Relaxed structures from a DFT study of these cases:
- interstitial H in Mo3Si (Pm-3n)
- off-center H on Si's site in Mo3Si (Pm-3n)
- off-center H on Mo's site in Mo3Si (Pm-3n)

They can include metastable forms and reference structures, such as a clean host or a free molecule. Learned potentials proposed many of the starting structures, and made any amorphous part.

A periodic cell (HMo162Si53), relaxed in r2SCAN:
216
Lattice="14.6531 0 0 0 14.6531 0 0 0 14.6531" pbc="T T T"
Si 4.868 0.003 -0.001
Si 9.785 0.003 -0.001
Mo 1.21 2.416 0.001
Mo 3.653 2.443 0.001
Mo 6.102 2.44 0
Mo 8.551 2.44 0
Mo 11 2.443 0.001
Mo 13.444 2.416 0.001
Si 0 4.861 0
Si 4.884 4.882 0
Si 9.769 4.882 0
Mo 1.22 7.327 0
Mo 3.662 7.326 0
Mo 6.105 7.326 0
Mo 8.548 7.326 0
Mo 10.991 7.326 0
Mo 13.433 7.327 0
Si 0 9.784 0
Si 4.885 9.769 0
Si 9.768 9.769 0
Mo 1.227 12.225 -0.001
Mo 3.666 12.212 0.001
Mo 6.105 12.215 0
Mo 8.548 12.215 0
Mo 10.987 12.212 0.001
Mo 13.426 12.225 -0.001
H 0 13.681 0.508
Mo 2.428 0.003 1.209
Mo 7.327 0.001 1.22
Mo 12.225 0.003 1.209
Mo 2.442 4.884 1.221
Mo 7.327 4.883 1.221
Mo 12.211 4.884 1.221
Mo 2.443 9.769 1.22
Mo 7.327 9.769 1.221
Mo 12.21 9.769 1.22
Mo 0 1.219 2.432
Mo 4.882 1.22 2.44
Mo 9.771 1.22 2.44
Si 2.44 2.44 2.44
Si 7.327 2.441 2.44
Si 12.213 2.44 2.44
Mo 0 3.658 2.444
Mo 4.884 3.663 2.442
Mo 9.769 3.663 2.442
Mo 0 6.102 2.439
Mo 4.884 6.106 2.442
Mo 9.769 6.106 2.442
Si 2.441 7.326 2.441
Si 7.327 7.326 2.442
Si 12.212 7.326 2.441
Mo 0 8.548 2.439
Mo 4.884 8.547 2.442
Mo 9.769 8.547 2.442
Mo 0 10.994 2.444
Mo 4.885 10.99 2.442
Mo 9.768 10.99 2.442
Si 2.44 12.212 2.44
Si 7.327 12.213 2.442
Si 12.213 12.212 2.44
Mo 4.884 13.432 2.442
Mo 9.769 13.432 2.442
Mo 0 13.453 2.429
Mo 7.327 0.001 3.662
Mo 2.442 4.884 3.664
Mo 7.327 4.884 3.663
Mo 12.211 4.884 3.664
Mo 2.443 9.77 3.663
Mo 7.327 9.769 3.663
Mo 12.21 9.77 3.663
Mo 2.442 14.651 3.653
Mo 12.211 14.651 3.653
Si 0 0 4.878
Si 4.882 0.001 4.884
Si 9.771 0.001 4.884
Mo 1.221 2.443 4.885
Mo 3.663 2.441 4.884
Mo 6.106 2.442 4.884
Mo 8.547 2.442 4.884
Mo 10.99 2.441 4.884
Mo 13.432 2.443 4.885
Si 0 4.886 4.883
Si 4.884 4.884 4.884
Si 9.769 4.884 4.884
Mo 1.221 7.328 4.883
Mo 3.663 7.327 4.884
Mo 6.105 7.326 4.884
Mo 8.548 7.326 4.884
Mo 10.99 7.327 4.884
Mo 13.432 7.328 4.883
Si 0 9.771 4.882
Si 4.884 9.769 4.884
Si 9.769 9.769 4.884
Mo 1.221 12.212 4.884
Mo 3.664 12.212 4.885
Mo 6.106 12.212 4.884
Mo 8.547 12.212 4.884
Mo 10.989 12.212 4.885
Mo 13.432 12.212 4.884
Mo 2.439 0.001 6.103
Mo 7.327 0 6.105
Mo 12.214 0.001 6.103
Mo 2.442 4.884 6.106
Mo 7.327 4.885 6.105
Mo 12.212 4.884 6.106
Mo 2.442 9.769 6.106
Mo 7.327 9.769 6.105
Mo 12.211 9.769 6.106
Mo 0 1.222 7.328
Mo 4.883 1.221 7.326
Mo 9.77 1.221 7.326
Si 2.441 2.441 7.328
Si 7.327 2.442 7.326
Si 12.212 2.441 7.328
Mo 0 3.663 7.327
Mo 4.884 3.663 7.326
Mo 9.769 3.663 7.326
Mo 0 6.106 7.326
Mo 4.884 6.105 7.326
Mo 9.769 6.105 7.326
Si 2.442 7.326 7.327
Si 7.327 7.327 7.326
Si 12.211 7.326 7.327
Mo 0 8.548 7.326
Mo 4.884 8.548 7.326
Mo 9.769 8.548 7.326
Mo 0 10.991 7.328
Mo 4.884 10.99 7.327
Mo 9.769 10.99 7.327
Si 2.44 12.213 7.328
Si 7.327 12.211 7.327
Si 12.213 12.213 7.328
Mo 0 13.433 7.33
Mo 4.883 13.432 7.327
Mo 9.77 13.432 7.327
Mo 7.327 0 8.547
Mo 2.441 4.884 8.547
Mo 7.327 4.884 8.548
Mo 12.212 4.884 8.547
Mo 2.442 9.769 8.547
Mo 7.327 9.769 8.548
Mo 12.211 9.769 8.547
Mo 2.438 0 8.552
Mo 12.215 0 8.552
Si 0 0.003 9.789
Si 4.882 0 9.768
Si 9.771 0 9.768
Mo 1.221 2.442 9.77
Mo 3.664 2.442 9.769
Mo 6.106 2.442 9.769
Mo 8.547 2.442 9.769
Mo 10.989 2.442 9.769
Mo 13.432 2.442 9.77
Si 0 4.884 9.772
Si 4.884 4.884 9.769
Si 9.769 4.884 9.769
Mo 1.221 7.326 9.769
Mo 3.663 7.327 9.769
Mo 6.105 7.326 9.769
Mo 8.548 7.326 9.769
Mo 10.99 7.327 9.769
Mo 13.432 7.326 9.769
Si 0 9.769 9.772
Si 4.884 9.769 9.769
Si 9.769 9.769 9.769
Mo 1.221 12.211 9.773
Mo 3.663 12.211 9.769
Mo 6.106 12.211 9.769
Mo 8.547 12.211 9.769
Mo 10.991 12.211 9.769
Mo 13.432 12.211 9.773
Mo 2.443 -0.001 11
Mo 7.327 0 10.991
Mo 12.21 -0.001 11
Mo 2.442 4.883 10.989
Mo 7.327 4.884 10.99
Mo 12.211 4.883 10.989
Mo 2.442 9.77 10.99
Mo 7.327 9.769 10.99
Mo 12.211 9.77 10.99
Mo 0 1.208 12.236
Mo 4.884 1.22 12.211
Mo 9.769 1.22 12.211
Si 2.439 2.44 12.214
Si 7.327 2.441 12.213
Si 12.214 2.44 12.214
Mo 0 3.651 12.211
Mo 4.884 3.663 12.211
Mo 9.769 3.663 12.211
Mo 0 6.101 12.214
Mo 4.884 6.106 12.211
Mo 9.769 6.106 12.211
Si 2.44 7.323 12.211
Si 7.327 7.327 12.211
Si 12.213 7.323 12.211
Mo 0 8.549 12.215
Mo 4.884 8.547 12.211
Mo 9.769 8.547 12.211
Mo 0 10.999 12.212
Mo 4.885 10.99 12.211
Mo 9.768 10.99 12.211
Si 2.44 12.212 12.22
Si 7.327 12.212 12.211
Si 12.213 12.212 12.22
Mo 0 13.444 12.222
Mo 4.885 13.432 12.21
Mo 9.768 13.432 12.21
Mo 2.427 0.004 13.441
Mo 7.327 0.001 13.432
Mo 12.226 0.004 13.441
Mo 2.441 4.883 13.433
Mo 7.327 4.884 13.432
Mo 12.212 4.883 13.433
Mo 2.442 9.766 13.432
Mo 7.327 9.769 13.432
Mo 12.211 9.766 13.432

A periodic cell (HMo161Si54), relaxed in r2SCAN:
216
Lattice="14.6531 0 0 0 14.6531 0 0 0 14.6531" pbc="T T T"
Si 0.028 0.001 0.01
Si 4.856 0.001 0.01
Mo 1.217 2.449 0.009
Mo 3.667 2.449 0.009
Mo 8.547 2.441 0
Mo 10.99 2.441 0
Si 9.769 4.884 -0.001
Mo 1.222 7.329 0.001
Mo 3.662 7.329 0.001
Mo 6.105 7.328 0.002
Mo 8.547 7.328 -0.001
Mo 10.99 7.328 -0.001
Mo 13.432 7.328 0.002
Si 0 9.772 0.003
Si 4.885 9.772 0.003
Si 9.769 9.771 0
Mo 1.218 12.209 0.022
Mo 3.666 12.209 0.022
Mo 6.105 12.214 0.001
Mo 8.547 12.213 0.002
Mo 10.99 12.213 0.002
Mo 13.432 12.214 0.001
Mo 7.335 0 1.218
Mo 12.203 0 1.218
Mo 2.442 4.881 1.221
Mo 7.327 4.886 1.22
Mo 12.211 4.886 1.22
Mo 2.442 9.78 1.227
Mo 7.326 9.769 1.222
Mo 12.211 9.769 1.222
Mo 2.442 0.009 1.401
Mo 4.898 1.224 2.425
Mo 9.769 1.22 2.443
Mo 14.64 1.224 2.425
Si 7.329 2.443 2.441
Si 12.209 2.443 2.441
Mo 4.888 3.67 2.438
Mo 9.769 3.663 2.44
Mo 14.65 3.67 2.438
Mo 0.001 6.107 2.442
Mo 4.883 6.107 2.442
Mo 9.769 6.107 2.441
Si 2.442 7.329 2.44
Si 7.325 7.327 2.443
Si 12.212 7.327 2.443
Mo 0 8.55 2.444
Mo 4.885 8.55 2.444
Mo 9.769 8.548 2.442
Mo 0.001 10.989 2.446
Mo 4.883 10.989 2.446
Mo 9.769 10.991 2.442
Si 7.323 12.211 2.445
Si 12.215 12.211 2.445
Mo 4.888 13.441 2.437
Mo 9.769 13.432 2.444
Mo 14.649 13.441 2.437
Si 2.442 2.42 2.452
Si 2.442 12.265 2.486
Mo 7.329 -0.001 3.658
Mo 12.208 -0.001 3.658
Mo 2.442 4.882 3.668
Mo 7.328 4.885 3.663
Mo 12.209 4.885 3.663
Mo 2.442 9.771 3.669
Mo 7.328 9.768 3.663
Mo 12.21 9.768 3.663
H 2.442 1.105 4.457
Si 0.025 14.637 4.849
Si 4.859 14.637 4.849
Mo 1.199 2.443 4.885
Mo 3.686 2.443 4.885
Mo 6.123 2.443 4.878
Mo 8.553 2.442 4.884
Mo 10.985 2.442 4.884
Mo 13.415 2.443 4.878
Si 4.889 4.883 4.881
Si 9.769 4.885 4.883
Si 14.648 4.883 4.881
Mo 1.222 7.323 4.883
Mo 3.662 7.323 4.883
Mo 6.105 7.328 4.885
Mo 8.548 7.327 4.884
Mo 10.989 7.327 4.884
Mo 13.432 7.328 4.885
Si 0.002 9.77 4.883
Si 4.883 9.77 4.883
Si 9.769 9.769 4.884
Mo 1.224 12.205 4.898
Mo 3.661 12.205 4.898
Mo 6.11 12.207 4.885
Mo 8.548 12.209 4.885
Mo 10.99 12.209 4.885
Mo 13.427 12.207 4.885
Si 9.769 14.65 4.888
Mo 2.442 14.615 5.956
Mo 7.319 -0.001 6.103
Mo 12.218 -0.001 6.103
Mo 2.442 4.888 6.106
Mo 7.329 4.884 6.105
Mo 12.209 4.884 6.105
Mo 2.442 9.761 6.11
Mo 7.327 9.768 6.106
Mo 12.211 9.768 6.106
Mo 4.886 1.221 7.307
Mo 9.769 1.219 7.326
Mo 14.651 1.221 7.307
Si 2.442 2.419 7.315
Si 7.325 2.441 7.326
Si 12.212 2.441 7.326
Mo 0 3.663 7.323
Mo 4.884 3.663 7.323
Mo 9.769 3.662 7.325
Mo 0.001 6.103 7.324
Mo 4.883 6.103 7.324
Mo 9.769 6.105 7.327
Si 2.442 7.324 7.33
Si 7.325 7.325 7.326
Si 12.212 7.325 7.326
Mo 0.002 8.546 7.326
Mo 4.882 8.546 7.326
Mo 9.769 8.547 7.327
Mo 0.001 10.987 7.33
Mo 4.883 10.987 7.33
Mo 9.769 10.989 7.325
Si 2.442 12.221 7.33
Si 7.326 12.209 7.327
Si 12.212 12.209 7.327
Mo 4.888 13.425 7.313
Mo 9.769 13.432 7.327
Mo 14.649 13.425 7.313
Mo 7.324 -0.001 8.544
Mo 12.213 -0.001 8.544
Mo 2.442 4.876 8.547
Mo 7.327 4.884 8.547
Mo 12.211 4.884 8.547
Mo 7.327 9.767 8.548
Mo 12.211 9.767 8.548
Mo 2.442 14.65 8.47
Mo 2.442 9.77 8.552
Si 0.02 0 9.755
Si 4.864 0 9.755
Si 9.769 0 9.768
Mo 1.222 2.437 9.762
Mo 3.662 2.437 9.762
Mo 6.103 2.438 9.766
Mo 8.546 2.441 9.767
Mo 10.991 2.441 9.767
Mo 13.434 2.438 9.766
Si 0 4.882 9.768
Si 4.884 4.882 9.768
Si 9.769 4.883 9.768
Mo 1.221 7.326 9.771
Mo 3.663 7.326 9.771
Mo 6.105 7.326 9.768
Mo 8.547 7.326 9.77
Mo 10.99 7.326 9.77
Mo 13.433 7.326 9.768
Si 0 9.77 9.771
Si 4.885 9.77 9.771
Si 9.769 9.77 9.769
Mo 1.222 12.215 9.77
Mo 3.663 12.215 9.77
Mo 6.104 12.214 9.77
Mo 8.547 12.211 9.768
Mo 10.991 12.211 9.768
Mo 13.434 12.214 9.77
Mo 7.32 0 10.989
Mo 12.217 0 10.989
Mo 2.442 4.879 10.989
Mo 7.326 4.884 10.989
Mo 12.212 4.884 10.989
Mo 2.442 9.775 10.993
Mo 7.326 9.769 10.99
Mo 12.212 9.769 10.99
Mo 2.442 14.651 10.996
Mo 0.006 1.221 12.213
Mo 4.879 1.221 12.213
Mo 9.769 1.221 12.209
Si 2.442 2.423 12.222
Si 7.325 2.443 12.209
Si 12.213 2.443 12.209
Mo 0.004 3.662 12.209
Mo 4.88 3.662 12.209
Mo 9.769 3.663 12.21
Mo 0.001 6.105 12.211
Mo 4.883 6.105 12.211
Mo 9.769 6.105 12.21
Si 2.442 7.328 12.212
Si 7.325 7.327 12.211
Si 12.213 7.327 12.211
Mo 0.001 8.549 12.213
Mo 4.884 8.549 12.213
Mo 9.769 8.548 12.21
Mo 0.004 10.992 12.214
Mo 4.88 10.992 12.214
Mo 9.769 10.99 12.212
Si 2.442 12.231 12.232
Si 7.325 12.211 12.212
Si 12.212 12.211 12.212
Mo 0.005 13.433 12.216
Mo 4.879 13.433 12.216
Mo 9.769 13.433 12.209
Mo 7.32 0 13.43
Mo 12.218 0 13.43
Mo 2.442 4.883 13.434
Mo 7.327 4.885 13.431
Mo 12.211 4.885 13.431
Mo 2.442 9.774 13.439
Mo 7.327 9.769 13.433
Mo 12.211 9.769 13.433
Mo 2.442 0.002 13.528
Si 9.769 0 14.649
Mo 6.106 2.442 14.65
Mo 13.431 2.442 14.65
Si -0.001 4.885 14.651
Si 4.885 4.885 14.651
